Relaxed structures: AlAs0.625Sb0.375/Al0.75Ga0.25As0.9375Sb0.0625 on GaAs(001)

Each layer is strained to the substrate's lattice, and an alloy is one quasirandom cell.

A superlattice of the two layers (Al43As40Ga5Sb8), relaxed in r2SCAN:
96
Lattice="7.9917 0 0 0 7.9917 0 0 0 35.3128" pbc="T T T"
Al 0 0.008 0.805
Al 0 3.983 0.845
Al 3.996 7.99 0.819
Al 3.996 3.996 0.856
As 1.988 0.013 2.237
As 6.004 0.013 2.236
As 1.989 3.98 2.293
As 6.004 3.98 2.293
Al 1.994 1.968 3.73
Al 5.999 1.968 3.73
Al 1.921 6.019 3.667
Al 6.072 6.019 3.667
As 3.996 1.925 5.169
As 0 1.954 5.17
Sb 3.996 6.031 5.245
As 0 6.051 5.177
Al 0 4.001 6.515
Al 3.996 3.845 6.646
Al 0 0.014 6.709
Al 3.996 0.119 6.841
As 1.957 0.056 8.227
As 6.035 0.056 8.227
Sb 1.955 3.96 8.235
Sb 6.037 3.96 8.235
Al 1.999 6.11 9.711
Al 5.993 6.11 9.711
Al 1.88 1.901 9.843
Al 6.112 1.901 9.843
As 0 1.949 11.396
Sb 3.996 1.962 11.383
Sb 0 6.018 11.378
Sb 3.996 6.03 11.388
Al 0 3.878 12.899
Al 0 0.095 12.973
Al 3.996 3.989 13.022
Al 3.996 0.005 13.095
As 1.955 3.951 14.404
As 6.037 3.951 14.404
As 1.956 0.037 14.458
As 6.036 0.037 14.459
Al 1.872 5.977 15.801
Al 6.12 5.977 15.801
Al 1.99 2.008 15.93
Al 6.002 2.008 15.93
Sb 3.996 5.994 17.309
As 0 2.004 17.374
As 3.996 2.002 17.364
As 0 5.984 17.368
Al 0 0.002 18.804
Al 0 3.991 18.814
Al 3.996 0.085 18.877
Ga 3.996 3.932 18.87
As 1.981 0.008 20.275
As 6.01 0.009 20.274
As 1.983 3.986 20.278
As 6.009 3.985 20.277
Al 1.99 1.999 21.712
Al 6.001 1.999 21.712
Al 1.999 5.991 21.705
Al 5.992 5.991 21.703
As 0 1.991 23.126
As 3.996 1.992 23.14
As 3.997 5.998 23.144
As 7.99 5.994 23.141
Al 0 0.017 24.563
Al 3.996 0.002 24.588
Ga -0.001 3.972 24.558
Ga 3.996 3.993 24.582
As 1.983 0.022 26.005
As 6.009 0.019 26.004
As 1.981 3.975 26.006
As 6.01 3.979 26.007
Al 1.899 5.995 27.391
Al 6.094 5.996 27.395
Al 1.993 1.997 27.478
Ga 5.995 1.999 27.485
As 0.004 1.996 28.927
As 3.99 1.992 28.931
As 0.001 5.994 28.93
Sb 3.996 6 28.922
Al 7.991 0.005 30.374
Ga 3.997 3.916 30.445
Al 7.99 3.99 30.366
Al 3.998 0.095 30.47
As 1.976 3.979 31.841
As 6.016 3.979 31.842
As 1.976 0.015 31.853
As 6.017 0.014 31.855
Al 1.985 2.003 33.29
Al 6.008 2.003 33.291
Al 1.998 5.986 33.268
Al 5.994 5.986 33.269
As 0 2.008 34.718
As 3.996 2.007 34.712
As 0 5.98 34.71
As 3.996 5.983 34.709
